Relaxed surfaces of NiNb2O6 (Pbcn)

Miller indices refer to the conventional cell with roughly a = 14.0 Å, b = 5.7 Å, c = 5.0 Å. A slab's termination, or an adsorbate's site, needn't be the most stable one. Unless it was free, the lattice is the bulk crystal's, which may come from another functional.

A (111) slab (24 Nb, 12 Ni and 72 O atoms, net moment 24 μB), relaxed in r2SCAN+U with the first 44 atoms held:
108
Lattice="7.597 0 0 3.3183 14.58 0 0 0 26.1806" pbc="T T F"
Ni 3.15 0.58 10.923
Ni 8.608 7.87 10.923
O 4.038 6.463 11.03
O 7.397 4.103 11.063
O 2.599 9.091 11.511
O 6.837 11.451 11.478
Ni 0.168 0.394 11.618
Ni 5.626 7.684 11.618
O 6.177 1.745 11.718
O 5.176 13.797 11.729
O 4.679 3.857 11.982
O 1.462 6.185 12.07
Nb 3.285 5.199 12.251
O 7.315 8.648 12.302
O 4.097 11.052 12.336
Nb 8.713 12.48 12.283
Nb 7.66 5.067 12.741
O 10.125 13.535 12.708
O 3.601 1.467 12.758
Nb 5.491 12.349 12.773
O 1.939 3.774 12.925
O 6.248 6.194 12.9
O 4.667 8.386 13.281
O 8.976 10.806 13.256
Nb 5.424 2.231 13.407
Nb 3.256 9.513 13.44
O 7.314 13.113 13.422
O 0.79 1.045 13.473
O 6.819 3.528 13.845
Nb 2.202 2.1 13.898
O 3.6 5.932 13.879
Nb 7.63 9.381 13.93
O 9.454 8.395 14.11
O 6.236 10.723 14.198
O 5.739 0.783 14.452
O 4.738 12.835 14.463
Ni 5.289 6.896 14.563
Ni 10.747 14.186 14.563
O 4.078 3.129 14.703
O 8.316 5.489 14.67
O 3.519 10.477 15.118
O 6.878 8.117 15.151
Ni 2.308 6.71 15.258
Ni 7.765 14 15.258
O 7.466 7.493 7.477
O 10.223 12.75 7.782
O 2.112 2.709 8.012
O 4.72 6.632 8.001
O 8.086 14.566 7.967
Ni 3.346 1.273 8.103
Ni 8.895 8.55 8.135
O 5.356 14.415 8.197
O 7.864 4.819 8.437
Nb 6.673 6.225 8.536
O 2.771 9.722 8.594
O 7.336 11.866 8.671
Nb 4.072 13.316 8.799
Nb 8.657 13.248 8.992
O 6.921 2.416 9.071
O 2.092 7.161 9.239
O 5.182 4.638 9.317
Nb 3.505 5.973 9.265
Nb 1.123 3.18 9.451
O 4.741 11.666 9.533
O 7.914 9.341 9.651
O 4.17 1.888 9.797
Nb 6.582 10.555 9.882
O 10.47 14.177 9.892
O 2.565 4.498 10.117
Nb 5.6 3.017 10.212
O 6.876 6.925 10.226
Nb 3.293 10.275 10.203
O 5.141 9.319 10.301
O 9.565 11.686 10.545
O 1.465 1.712 10.623
O 7.955 13.732 10.756
O 2.961 0.848 15.424
O 1.351 2.894 15.636
O 9.45 12.868 15.558
O 5.775 5.261 15.88
Nb 7.623 4.305 15.978
O 4.039 7.655 15.954
Nb 5.315 11.563 15.968
O 8.351 10.081 16.063
O 0.445 0.403 16.288
Nb 4.333 4.025 16.298
O 6.745 12.692 16.384
O 3.001 5.239 16.53
O 6.174 2.914 16.647
Nb 9.792 11.4 16.73
O 8.823 7.419 16.942
Nb 7.41 8.607 16.916
O 5.733 9.942 16.864
O 3.994 12.164 17.11
Nb 2.258 1.332 17.188
Nb 6.843 1.264 17.381
O 3.579 2.714 17.51
O 8.144 4.858 17.586
Nb 4.242 8.355 17.645
O 3.051 9.761 17.744
O 5.559 0.165 17.984
Ni 2.021 6.03 18.046
Ni 7.569 13.307 18.077
O 2.83 0.014 18.214
O 6.196 7.948 18.179
O 8.804 11.871 18.169
O 0.692 1.83 18.398
O 3.449 7.087 18.703
